Relaxed structures from a DFT study of gaseous SiClI; name: chloroiodosilylene

They can include metastable forms and fragments. An ion may have rearranged or come apart. Learned potentials proposed many of the starting structures.

The neutral form of SiClI (1 Cl, 1 I and 1 Si atoms, singlet), relaxed in ωB97X-D3(BJ):
3
pbc="F F F"
Si 0.298 0.827 0.391
Cl -1.581 0.021 0.704
I 1.283 -0.848 -1.095

The cation of SiClI (1 Cl, 1 I and 1 Si atoms, charge +1, doublet), relaxed in ωB97X-D3(BJ):
3
pbc="F F F"
Si 0.071 0.597 0.356
Cl -1.726 -0.151 0.635
I 1.655 -0.446 -0.991

The anion of SiClI (1 Cl, 1 I and 1 Si atoms, charge -1, doublet), relaxed in ωB97X-D3(BJ):
3
pbc="F F F"
Si -0.402 0.416 -0.88
Cl -1.482 0.159 1.011
I 1.884 -0.574 -0.131
